Relaxed structures: amorphous Zr53Al47 oxynitride with 10% N

A learned potential made each cell by melting and quenching, and DFT then relaxed it at 0 K.

A cell of the glass, with its volume free (Al18N6O58Zr20), relaxed in r2SCAN+rVV10:
102
Lattice="10.6503 0 0 0 10.6503 0 0 0 10.6503" pbc="T T T"
O 2.497 7.044 0.049
O 1.523 2.725 0.205
O 2.074 10.358 0.237
O 3.836 4.353 0.354
Al 7.5 5.579 0.597
N 0.354 5.229 0.742
O 10.529 8.286 0.72
Zr 7.594 2.132 0.762
O 5.825 6.137 0.796
Zr 3.238 8.803 0.867
N 5.508 2.335 1.018
O 7.322 8.598 1.003
Al 1.737 1.213 1.096
O 4.788 10.243 1.181
O 9.487 2.806 1.333
O 7.269 4.119 1.533
Zr 2.022 4.288 1.496
Al 8.935 8.141 1.532
O 8.588 6.432 1.686
O 0.316 0.515 1.894
Zr 5.251 4.247 2.047
O 2.803 2.069 2.207
Al 0.322 9.419 2.174
Zr 6.017 7.762 2.443
O 7.457 0.968 2.517
O 4.059 7.748 2.457
O 1.887 8.752 2.61
Zr 5.381 0.922 2.665
Zr 9.881 5.157 2.885
O 3.241 5.284 2.872
O 0.771 3.759 3.021
N 9.429 8.956 3.121
Zr 10.161 2.021 3.178
O 6.155 5.972 3.343
O 4.894 2.842 3.583
O 0.535 6.636 3.639
N 6.009 9.475 3.627
Zr 2.561 7.009 3.715
O 9.051 3.617 3.948
O 3.803 0.371 3.98
Al 2.844 1.891 3.976
O 1.183 1.425 4.288
O 8.837 6.285 4.426
Zr 7.909 10.219 4.444
Al 9.867 7.756 4.557
N 9.35 1.024 4.816
Al 7.198 5.774 4.781
O 6.85 4.098 5.078
Zr 4.572 9.627 5.216
O 6.671 1.326 5.258
O 3.136 2.671 5.534
N 3.466 7.724 5.577
Zr 5.254 3.04 5.701
O 8.835 8.901 5.673
Al 0.292 1.233 5.782
Zr 8.321 2.759 5.826
O 6.441 6.964 5.806
O 4.393 4.968 5.94
O 0.322 7.876 6.093
O 6.364 9.5 6.213
O 10.339 2.809 6.335
O 1.532 5.296 6.335
Al 4.794 6.597 6.375
O 4.403 0.574 6.636
O 1.523 0.64 6.886
Al 3.065 4.394 7.028
Al 0.568 4.038 7.123
Al 2.991 1.76 7.205
O 8.357 4.698 7.202
Al 9.701 8.557 7.194
O 6.693 2.772 7.289
Zr 1.839 7.227 7.317
Al 6.848 8.015 7.286
Zr 6.398 0.581 7.431
O 8.397 0.922 7.441
O 4.28 3.059 7.653
O 8.48 7.418 7.734
O 1.925 3.206 7.766
O 5.445 7.057 8.006
O 3.193 5.828 8.18
Al 9.225 5.905 8.325
O 2.318 8.823 8.39
O 10.154 9.763 8.361
Al 7.319 4.025 8.53
O 6.828 9.375 8.533
O 10.432 4.56 8.574
O 0.194 6.971 8.753
Zr 1.476 10.572 8.838
Al 9.149 0.488 8.967
O 3.066 1.231 8.989
O 5.727 4.392 9.305
O 5.753 1.033 9.353
O 10.601 1.366 9.44
O 8.285 2.893 9.595
Zr 4.475 2.667 9.744
O 8.128 5.497 9.656
Zr 4.558 6.254 9.72
Zr 10.335 3.337 10.154
O 4.839 8.241 10.317
O 8.123 0.282 10.411
Zr 6.284 9.851 10.358
Al 0.694 6.858 10.511

A cell of the glass, with its volume free (Al17N7O55Zr20), relaxed in r2SCAN+rVV10:
99
Lattice="10.4338 0 0 0 10.4338 0 0 0 10.4338" pbc="T T T"
O 5.025 7.591 0.058
O 6.312 2.138 0.328
Al 7.476 3.468 0.406
O 6.61 5.057 0.377
O 7.652 8.471 0.362
O 9.391 1.468 0.601
Zr 3.169 6.673 0.593
O 2.117 8.538 0.564
O 5.492 10.219 0.668
O 1.828 1.321 0.831
Al 6.011 8.544 1.257
Zr 3.255 10.152 1.268
O 2.078 4.97 1.519
O 10.14 9.479 1.479
Al 6.1 1.141 1.804
Zr 2.721 3.019 1.785
O 0.069 6.925 1.824
Al 8.479 9.055 1.769
O 8.472 3.689 1.883
Zr 10.373 4.914 1.993
Al 6.064 5.627 1.955
O 4.359 5.681 1.963
Zr 0.095 1.057 2.077
O 4.288 1.498 2.293
O 6.694 7.223 2.401
O 4.572 8.816 2.352
O 0.779 2.988 2.479
O 7.217 10.18 2.47
O 2.548 7.266 2.811
N 1.916 10.274 3.028
Zr 0.804 8.426 3.075
O 6.487 2.279 3.193
Al 3 5.496 3.269
O 8.853 8.37 3.439
O 3.686 3.804 3.509
O 6.591 4.948 3.52
Al 7.775 3.554 3.563
Al 3.917 7.949 3.697
O 9.189 5.173 3.751
O 9.468 0.739 3.943
Al 4.805 2.464 3.914
O 1.318 5.282 3.892
Zr 7.785 6.699 4.141
O 4.154 6.374 4.523
Zr 7.767 9.945 4.572
Al 2.673 0.119 4.716
O 3.805 9.161 4.939
O 0.922 8.407 5.001
O 8.575 3.063 5.149
N 3.691 1.635 5.172
O 6.683 8.158 5.16
Zr 0.142 4.797 5.375
O 6.292 0.304 5.593
O 5.819 3.079 5.619
N 0.941 3.009 5.742
Zr 10.166 1.388 5.802
Zr 5.183 5.16 5.831
O 9.281 6.965 5.826
O 7.267 5.42 5.902
O 1.518 0.281 6.125
Al 5.121 1.388 6.318
Al 2.646 2.774 6.28
O 8.882 9.886 6.295
Al 0.35 7.746 6.491
Zr 5.062 8.692 6.529
O 1.196 6.142 6.597
N 3.566 4.334 6.912
Zr 7.578 3.247 7.028
Al 8.375 6.134 7.034
N 5.025 6.746 7.232
O 4.406 0.053 7.363
O 9.093 1.922 7.424
O 9.308 4.715 7.431
O 2.937 8.337 7.425
Zr 2.87 6.299 7.768
O 5.84 2.036 7.916
O 2.802 2.07 7.949
Zr 2.286 10.168 8.003
O 6.245 4.549 8.066
Zr 8.45 9.147 8.149
N 10.408 8.379 8.237
O 6.278 9.017 8.251
O 7.891 7.035 8.379
Zr 4.421 3.569 8.668
O 0.706 0.679 8.896
O 7.978 0.387 9.087
Al 9.787 4.348 9.117
Zr 6.035 6.488 9.104
Zr 5.755 0.342 9.169
Al 9.469 1.629 9.259
O 8.347 3.279 9.321
O 0.471 3.094 9.389
O 4.159 5.465 9.417
Al 1.858 2.032 9.532
N 1.789 6.387 9.5
O 3.501 0.214 9.663
Zr 0.3 7.496 10.147
O 3.242 3.077 10.253
O 9.786 5.525 10.384

A cell of the glass, with its volume free (Al18N6O58Zr20), relaxed in r2SCAN+rVV10:
102
Lattice="10.5709 0 0 0 10.5709 0 0 0 10.5709" pbc="T T T"
O 5.9 1.909 0.085
O 10.426 3.934 0.146
O 3.438 7.326 0.343
O 6.022 8.453 0.403
Al 0.309 0.013 0.513
O 8.079 3.832 0.538
O 1.948 10.026 0.506
Zr 6.716 0.053 0.827
O 8.676 6.888 0.974
N 8.512 1.267 1.18
O 2.142 4.979 1.23
O 6.056 6.115 1.252
O 4.54 10.502 1.35
Al 10.299 7.479 1.469
Zr 4.468 2.169 1.608
O 2.47 2.259 1.644
Al 7.184 7.625 1.597
O 10.342 9.17 1.709
O 5.711 3.757 1.808
O 7.737 9.347 1.974
O 0.274 0.927 2.108
Zr 7.745 2.857 2.436
O 6.383 1.301 2.737
O 0.086 6.341 2.741
Al 5.395 5.273 2.817
Zr 9.217 10.457 2.876
Al 4.156 10.165 3.103
Zr 1.715 5.024 3.218
O 9.174 4.134 3.259
Zr 1.721 1.101 3.433
O 7.431 7.349 3.402
O 3.909 1.359 3.494
O 4.858 6.893 3.498
O 2.525 9.658 3.464
N 3.767 4.546 3.718
O 1.172 3.104 3.861
O 8.857 1.781 4.042
O 6.784 4.83 3.953
O 5.55 9.617 3.971
Zr 9.014 6.1 4.133
Al 6.016 7.95 4.258
O 2.115 6.737 4.435
O 0.232 10.569 4.497
Al 10.08 3.262 4.576
O 9.881 7.986 4.625
O 8.207 9.976 4.813
Zr 1.305 8.649 5.006
Zr 6.496 0.648 5.12
O 5.794 2.537 5.145
Zr 3.674 2.905 5.226
O 10.45 4.962 5.244
Zr 3.909 6.184 5.233
O 2.481 1.274 5.525
Al 6.471 4.109 5.52
Al 9.561 0.657 5.675
O 5.44 7.688 5.903
O 8.262 6.744 6.047
Al 8.733 8.552 5.963
O 10.18 2.349 6.144
O 2.465 4.296 6.16
O 5.012 4.726 6.254
N 2.678 9.192 6.387
O 7.869 4.149 6.528
O 8.005 1.256 6.629
N 5.246 0.14 6.695
Al 3.315 0.295 6.8
O 0.784 7.277 6.795
N 9.912 9.735 6.958
Zr 1.011 5.324 7.076
O 3.232 6.348 7.214
Al 5.708 8.926 7.206
O 7.458 9.016 7.24
O 3.825 2.425 7.312
Al 8.947 2.937 7.315
Al 8.384 5.69 7.481
Al 3.12 8.009 7.667
O 9.811 4.517 7.952
Zr 3.881 4.409 8.104
Zr 8.448 0.019 8.331
O 5.919 3.332 8.418
Zr 0.13 8.424 8.425
O 9.364 6.928 8.526
O 4.67 8.342 8.538
Zr 5.185 1.472 8.625
O 3.477 0.282 8.758
O 8.766 2.09 8.873
N 1.991 4.887 9.03
O 2.062 8.31 9.023
O 7.547 5.361 9.077
O 6.645 10.564 9.292
O 4.911 5.566 9.497
O 9.81 9.839 9.722
O 3.832 3.024 10.025
Zr 9.317 5.51 10.128
O 0.482 1.611 10.199
Zr 6.243 4.136 10.223
Zr 3.481 9.396 10.258
Al 2.128 6.178 10.433
Al 9.41 2.417 10.516
Zr 1.781 3.189 10.511
Al 5.122 6.986 10.512
O 0.485 6.871 10.567

A cell of the glass, with its volume free (Al17N7O55Zr20), relaxed in r2SCAN+rVV10:
99
Lattice="10.5799 0 0 0 10.5799 0 0 0 10.5799" pbc="T T T"
O 1.08 1.79 0.018
Al 3.747 4.784 0.216
Zr 0.369 5.291 0.276
O 8.008 2.61 0.449
O 5.888 8.431 0.475
Zr 2.698 8.082 0.619
Zr 0.441 0.097 0.943
O 3.687 1.952 0.926
Zr 5.877 2.443 0.923
Al 2.084 2.955 1.141
Al 8.025 6.607 1.173
O 8.423 8.326 1.159
N 2.786 10.105 1.22
O 1.245 6.766 1.31
N 9.277 5.3 1.569
Al 8.526 3.607 1.851
O 3.733 4.24 1.883
O 0.996 4.117 2.122
Al 5.737 8.097 2.16
O 6.793 3.788 2.298
O 6.596 6.584 2.289
O 3.993 7.919 2.359
O 9.568 10.498 2.385
O 1.632 1.738 2.493
O 5.436 1.289 2.579
Zr 3.38 0.726 2.69
Al 8.661 8.992 2.847
O 9.473 2.586 2.889
O 6.81 9.294 2.984
Al 6.495 5.169 3.324
Zr 0.218 5.973 3.325
O 9.834 7.752 3.346
Al 0.656 2.924 3.549
Al 3.401 4.782 3.49
O 2.322 6.175 3.705
Al 6.207 0.195 3.777
Al 9.244 1.016 3.797
Al 3.041 7.777 3.831
O 1.834 9.025 3.975
O 8.01 5.358 4.145
O 4.443 10.281 4.101
O 4.974 5.272 4.221
O 7.518 1.313 4.261
O 2.505 3.566 4.39
O 0.238 1.425 4.557
O 10.558 4.325 4.551
O 8.976 9.771 4.674
O 4.237 7.766 5.108
Zr 0.178 8.844 5.09
O 0.399 6.843 5.432
Al 4.768 9.376 5.546
Zr 8.716 4.248 5.552
O 6.361 10.145 5.666
O 6.776 3.641 5.977
O 6.798 7.402 5.975
Al 2.414 3.835 6.137
Zr 5.238 6.196 6.188
Al 0.283 1.441 6.323
Zr 7.105 1.622 6.292
O 9.164 2.332 6.253
O 0.617 10.266 6.469
N 1.96 2.193 6.748
O 3.974 4.48 6.777
Zr 7.738 8.951 6.83
O 3.769 9.953 6.804
O 5.082 1.728 6.894
O 8.954 5.508 7.09
Al 3.321 1.07 7.276
O 1.3 4.697 7.316
O 9.68 8.406 7.256
Zr 0.296 6.472 7.43
O 4.327 7.367 7.633
O 7.955 0.421 7.713
O 1.583 7.98 7.932
O 6.145 5.48 8.029
Al 3.161 8.754 7.975
Zr 5.232 3.457 8.057
O 10.557 1.364 8.189
O 7.297 3.068 8.429
Zr 0.284 9.785 8.501
N 6.964 8.566 8.648
O 2.324 10.539 8.578
Zr 1.38 2.887 8.739
O 3.559 2.134 8.807
Zr 8.201 4.987 8.881
Zr 8.8 1.793 9.219
O 9.879 3.664 9.344
O 9.997 6.249 9.319
Zr 5.559 7.212 9.351
O 3.866 8.866 9.605
Zr 3.842 0.416 10.102
O 5.133 3.892 10.115
N 9.404 10.539 10.072
N 2.101 4.193 10.241
O 7.247 6.11 10.241
N 5.945 0.702 10.295
Zr 7.38 9.655 10.284
O 0.956 9.037 10.379
O 3.934 6.478 10.515

A cell of the glass, with its volume free (Al18N6O58Zr20), relaxed in r2SCAN+rVV10:
102
Lattice="10.5788 0 0 0 10.5788 0 0 0 10.5788" pbc="T T T"
O 0.417 2.695 0.178
O 8.317 3.849 0.327
Al 8.637 5.553 0.253
O 1.922 4.815 0.353
O 4.27 10.192 0.413
O 3.68 2.763 0.692
Zr 9.106 1.819 0.9
O 3.609 7.187 0.865
Zr 3.919 4.828 1.048
O 10.192 5.754 1.08
Zr 1.924 1.738 1.4
O 7.824 6.612 1.382
O 10.178 8.646 1.39
O 8.031 0.12 1.559
N 6.038 8.677 1.7
O 5.937 1.819 1.891
Al 1.079 5.104 1.926
O 2.33 10.343 2.045
O 5.744 4.921 2.14
N 0.028 1.046 2.201
Zr 3.776 8.829 2.158
Zr 9.481 7.003 2.57
O 1.037 3.474 2.72
O 2.8 5.238 2.678
O 8.559 2.763 2.908
Zr 6.353 6.973 2.865
Zr 0.588 9.769 2.872
Zr 6.784 10.298 2.998
Zr 6.56 3.284 3.14
O 3.038 2.06 3.347
O 0.45 5.999 3.468
O 2.001 8.278 3.454
O 4.521 7.421 3.646
O 4.651 10.128 3.576
Zr 10.464 2.201 3.891
O 8.081 6.052 3.855
O 10.001 8.385 4.06
O 7.17 8.483 4.116
Al 4.248 1.116 4.217
Zr 2.666 3.948 4.207
O 6.038 1.543 4.371
O 4.716 3.841 4.366
O 8.313 0.154 4.483
O 0.777 0.324 4.712
Zr 1.053 7.334 5.029
O 7.133 3.825 5.32
O 1.102 3.384 5.422
O 9.378 2.333 5.532
Al 7.848 5.57 5.514
O 2.762 5.835 5.451
Zr 4.208 7.645 5.62
Zr 8.558 9.001 5.618
O 5.919 6.08 5.679
O 3.351 0.929 5.8
Zr 7.587 1.515 5.899
Al 5.491 4.31 5.903
Al 1.913 10.445 5.989
N 2.452 8.646 6.09
O 9.434 5.252 6.326
O 10.281 8.239 6.503
O 7.949 7.148 6.756
O 5.573 8.605 6.85
O 4.234 3.39 6.868
O 5.798 1.064 6.952
Zr 10.203 3.431 7.002
N 7.976 10.302 7.128
Al 4.18 1.641 7.191
Al 2.567 5.646 7.222
O 1.193 6.656 7.354
O 4.07 6.531 7.62
Al 6.185 10.054 7.617
O 6.092 4.715 7.711
O 1.259 10.376 7.674
N 8.408 2.449 7.833
Al 1.412 8.508 7.828
Zr 6.297 6.759 7.915
Zr 9.711 6.668 8.001
O 0.885 2.477 8.271
O 2.58 4.412 8.446
Al 4.4 4.233 8.519
O 3.933 0.802 8.684
O 10.388 4.82 8.747
Al 8.17 0.695 8.797
Al 0.625 0.893 9
Zr 7.358 3.593 9.088
O 7.973 5.785 9.14
O 0.125 8.147 9.102
O 2.838 8.521 9.055
O 5.363 2.979 9.308
O 6.453 10.282 9.366
O 5.591 7.813 9.488
Al 1.143 3.904 9.563
Al 3.131 10.167 9.639
Al 3.932 7.217 9.693
N 9.655 0.322 9.783
O 4.565 5.47 9.808
O 8.208 8.327 9.871
O 7.371 1.755 10.125
O 1.805 0.526 10.242
Al 9.715 9.101 10.271
Al 6.655 8.819 10.518
Zr 5.326 1.373 10.57
